Relaxed surfaces of OsIr7Al8 (Pm-3m)

Miller indices refer to the conventional cell with roughly a = 6.0 Å. A slab's termination, or an adsorbate's site, needn't be the most stable one. Unless it was free, the lattice is the bulk crystal's, which may come from another functional.

A (110) slab (24 Al, 21 Ir and 3 Os atoms), relaxed in PBEsol with the first 16 atoms held:
48
Lattice="5.9745 0 0 0 8.4492 0 0 0 24.9605" pbc="T T F"
Ir 0 0 11.415
Ir 2.987 0 11.415
Al 1.48 2.131 11.415
Al 4.494 2.131 11.415
Os 0 4.225 11.415
Ir 2.987 4.225 11.415
Al 1.48 6.318 11.415
Al 4.494 6.318 11.415
Al 1.48 0 13.546
Al 4.494 0 13.546
Ir 0 2.112 13.527
Ir 2.987 2.112 13.527
Al 1.48 4.225 13.508
Al 4.494 4.225 13.508
Ir 0 6.337 13.527
Ir 2.987 6.337 13.527
Al 1.495 2.113 7.076
Al 4.48 2.113 7.076
Al 1.495 6.336 7.076
Al 4.48 6.336 7.076
Os 0 0 7.238
Ir 2.987 0 7.261
Ir 0 4.225 7.287
Ir 2.987 4.225 7.317
Al 1.493 0 9.258
Al 4.481 0 9.258
Ir 0 2.088 9.337
Al 1.472 4.225 9.301
Al 4.503 4.225 9.301
Ir 0 6.361 9.337
Ir 2.987 2.107 9.353
Ir 2.987 6.342 9.353
Os 0 0 15.618
Ir 2.987 0 15.591
Ir 0 4.225 15.594
Ir 2.987 4.225 15.577
Al 1.483 2.099 15.665
Al 4.491 2.099 15.665
Al 1.483 6.35 15.665
Al 4.491 6.35 15.665
Ir 0 2.134 17.677
Ir 2.987 2.116 17.655
Ir 0 6.316 17.677
Ir 2.987 6.333 17.655
Al 1.485 0 17.837
Al 4.49 0 17.837
Al 1.509 4.225 17.864
Al 4.466 4.225 17.864

A (210) slab (32 Al, 28 Ir and 4 Os atoms), relaxed in PBEsol with the first 20 atoms held:
64
Lattice="5.9745 0 0 0 13.3593 0 0 0 25.0674" pbc="T T F"
Al 1.48 2.01 11.186
Al 4.494 2.01 11.186
Al 1.48 8.702 11.21
Al 4.494 8.702 11.21
Ir 0 4.008 11.872
Ir 2.987 4.008 11.872
Os 0 10.687 11.872
Ir 2.987 10.687 11.872
Al 1.48 12.673 12.534
Al 4.494 12.673 12.534
Al 1.48 6.006 12.558
Al 4.494 6.006 12.558
Ir 0 1.336 13.208
Ir 2.987 1.336 13.208
Ir 0 8.016 13.208
Ir 2.987 8.016 13.208
Al 1.48 3.358 13.882
Al 4.494 3.358 13.882
Al 1.48 10.026 13.858
Al 4.494 10.026 13.858
Al 1.487 3.535 7.331
Al 4.49 3.536 7.344
Al 1.506 10.184 7.384
Ir 0.003 5.404 7.982
Ir 2.985 5.374 7.984
Ir 3.056 12.002 8.033
Ir 5.904 11.982 8.006
Al 1.479 0.564 8.411
Al 4.488 0.671 8.439
Al 1.51 7.375 8.434
Al 4.463 7.391 8.398
Os 0.012 2.597 9.134
Ir 2.977 2.59 9.175
Ir 2.995 9.289 9.203
Ir 5.967 9.283 9.186
Al 1.487 4.666 9.879
Al 4.488 4.659 9.875
Al 4.491 11.293 9.895
Al 1.48 11.357 9.892
Ir 2.985 0.017 10.57
Ir 5.973 0.017 10.562
Ir 2.989 6.683 10.578
Ir 5.973 6.688 10.568
Os 0.004 5.342 14.524
Ir 2.985 5.342 14.512
Ir 2.991 12.033 14.509
Ir 5.971 12.044 14.527
Al 1.497 0.748 15.173
Al 4.482 0.655 15.229
Al 1.485 7.412 15.214
Al 4.49 7.365 15.209
Ir 3.029 9.403 15.817
Ir 5.934 9.401 15.84
Ir 2.986 2.744 15.892
Ir 5.966 2.709 15.912
Al 1.478 4.692 16.607
Al 4.495 4.715 16.603
Al 1.496 11.207 16.616
Al 4.497 11.406 16.687
Ir 0.012 6.695 17.039
Ir 2.976 6.682 17.021
Os 0.164 0.008 17.093
Ir 2.837 13.337 17.068
Al 4.454 1.765 17.686

A (211) slab (40 Al, 35 Ir and 5 Os atoms), relaxed in PBEsol with the first 24 atoms held:
80
Lattice="8.4492 0 0 0 10.3481 0 0 0 26.5974" pbc="T T F"
Al 4.225 6.044 12.046
Al 0 0.886 12.068
Al 4.225 0.855 12.09
Os 0 3.449 12.068
Ir 4.225 3.449 12.068
Al 0 6.013 12.068
Ir 0 8.623 12.068
Ir 4.225 8.623 12.068
Ir 2.112 1.725 13.288
Ir 6.337 1.725 13.288
Al 2.093 4.304 13.277
Al 6.356 4.304 13.277
Ir 2.112 6.899 13.288
Ir 6.337 6.899 13.288
Al 2.131 9.494 13.299
Al 6.318 9.494 13.299
Ir 0 0 14.507
Os 4.225 0 14.507
Al 0 2.595 14.485
Al 4.225 2.564 14.507
Ir 0 5.174 14.507
Ir 4.225 5.174 14.507
Al 0 7.753 14.529
Al 4.225 7.784 14.507
Al 0 2.509 7.246
Al 0 7.671 7.269
Os 0 10.29 7.376
Ir 0 5.14 7.459
Al 2.175 0.843 8.339
Al 6.274 0.843 8.339
Al 2.188 6.01 8.312
Al 6.261 6.01 8.312
Ir 2.066 3.393 8.5
Ir 6.383 3.393 8.5
Ir 2.055 8.602 8.499
Ir 6.394 8.602 8.499
Al 4.225 4.341 9.44
Al 4.225 9.495 9.431
Ir 4.225 1.708 9.631
Os 4.225 6.93 9.55
Ir 0 1.646 9.712
Al 0 4.245 9.699
Ir 0 6.846 9.73
Al 0 9.445 9.672
Al 2.107 2.583 10.847
Al 6.342 2.583 10.847
Al 2.136 7.742 10.833
Al 6.314 7.742 10.833
Ir 2.14 5.174 10.87
Ir 6.309 5.174 10.87
Ir 2.132 10.341 10.88
Ir 6.317 10.341 10.88
Al 2.141 0.866 15.727
Al 6.308 0.866 15.727
Ir 2.137 3.452 15.704
Ir 6.312 3.452 15.704
Ir 2.128 8.621 15.706
Ir 6.321 8.621 15.706
Al 2.114 6.053 15.751
Al 6.335 6.053 15.751
Ir 0 1.783 16.832
Al 0 4.38 16.893
Os 0 6.947 16.874
Al 0 9.517 16.895
Ir 4.225 1.748 16.988
Ir 4.225 6.915 16.976
Al 4.225 4.317 17.112
Al 4.225 9.495 17.096
Ir 2.063 0.057 18.07
Ir 6.386 0.057 18.07
Ir 2.086 5.22 18.092
Ir 6.363 5.22 18.092
Al 2.153 7.791 18.232
Al 6.296 7.791 18.232
Al 2.172 2.617 18.256
Al 6.277 2.617 18.256
Ir 0 3.496 19.133
Ir 0 8.691 19.171
Al 0 0.959 19.301
Al 0 6.121 19.309

A (321) slab (56 Al, 49 Ir and 7 Os atoms), relaxed in PBEsol with the first 48 atoms held:
112
Lattice="10.3481 0 0 3.4494 12.9063 0 0 0 26.3772" pbc="T T F"
Al 2.595 1.362 11.189
Ir 5.174 1.383 11.182
Al 7.753 1.404 11.175
Ir 10.348 1.383 11.182
Al 4.304 7.832 11.204
Ir 6.899 7.836 11.182
Al 9.494 7.84 11.16
Ir 12.073 7.836 11.182
Al 2.595 5.548 11.995
Ir 5.174 5.531 11.98
Al 7.753 5.515 11.966
Ir 10.348 5.531 11.98
Al 4.335 11.984 11.98
Os 6.899 11.984 11.98
Al 9.462 11.984 11.98
Ir 12.073 11.984 11.98
Ir 3.449 3.227 12.779
Al 6.044 3.231 12.757
Ir 8.623 3.227 12.779
Al 11.203 3.222 12.8
Al 2.595 9.659 12.786
Ir 5.174 9.68 12.779
Al 7.753 9.701 12.771
Ir 10.348 9.68 12.779
Ir 1.725 0.922 13.577
Al 4.304 0.905 13.563
Ir 6.899 0.922 13.577
Al 9.494 0.939 13.591
Os 3.449 7.375 13.577
Al 6.013 7.375 13.577
Ir 8.623 7.375 13.577
Al 11.234 7.375 13.577
Al 9.494 5.049 14.383
Ir 1.725 5.07 14.375
Al 4.304 5.091 14.368
Ir 6.899 5.07 14.375
Ir 3.449 11.523 14.375
Al 6.044 11.528 14.354
Ir 8.623 11.523 14.375
Al 11.203 11.519 14.397
Al 2.564 2.766 15.174
Ir 5.174 2.766 15.174
Al 7.784 2.766 15.174
Os 10.348 2.766 15.174
Al 4.304 9.202 15.159
Ir 6.899 9.219 15.174
Al 9.494 9.235 15.188
Ir 12.073 9.219 15.174
Al 5.99 12.841 7.25
Al 11.164 12.844 7.277
Ir 8.61 12.826 7.444
Os 13.763 12.84 7.361
Al 4.283 10.513 7.917
Al 9.454 10.505 7.912
Ir 6.851 10.572 8.105
Ir 12.046 10.578 8.094
Al 0.846 1.901 8.729
Al 6.013 1.917 8.713
Al 2.579 8.245 8.651
Al 7.744 8.246 8.662
Os 10.343 8.288 8.826
Ir 3.399 1.767 8.863
Ir 8.604 1.768 8.864
Ir 5.15 8.315 8.901
Al 6.038 5.965 9.461
Al 11.217 5.951 9.467
Al 7.696 12.412 9.643
Al 12.893 12.419 9.608
Ir 3.441 6.052 9.667
Ir 8.625 6.059 9.658
Ir 5.102 12.418 9.66
Ir 10.305 12.416 9.681
Al 4.35 3.729 10.193
Al 9.504 3.738 10.187
Os 6.939 3.698 10.301
Ir 1.728 3.692 10.374
Ir 3.417 10.138 10.438
Al 6.021 10.139 10.397
Ir 8.614 10.123 10.425
Al 11.184 10.106 10.37
Ir 3.478 0.469 15.924
Ir 8.651 0.457 15.924
Al 0.883 0.5 15.969
Al 6.07 0.47 15.981
Ir 5.186 6.901 16.019
Ir 10.346 6.907 16.005
Al 2.588 6.877 16.119
Al 7.76 6.874 16.136
Ir 3.457 4.548 16.688
Ir 8.619 4.559 16.708
Ir 5.227 11.093 16.662
Al 7.832 11.091 16.73
Os 10.398 11.089 16.706
Al 12.971 11.085 16.732
Al 6.027 4.627 16.896
Al 11.203 4.625 16.866
Ir 1.765 2.296 17.495
Ir 6.929 2.296 17.478
Ir 3.504 8.83 17.488
Ir 8.665 8.809 17.502
Al 6.063 8.701 17.638
Al 11.236 8.722 17.621
Al 9.515 2.348 17.671
Al 4.346 2.373 17.699
Ir 0.058 0.02 18.25
Ir 5.21 0.048 18.267
Al 2.625 0.085 18.446
Al 7.796 0.072 18.423
Ir 6.93 10.678 18.927
Ir 12.123 10.671 18.962
Al 4.377 10.663 19.073
Al 9.537 10.674 19.084
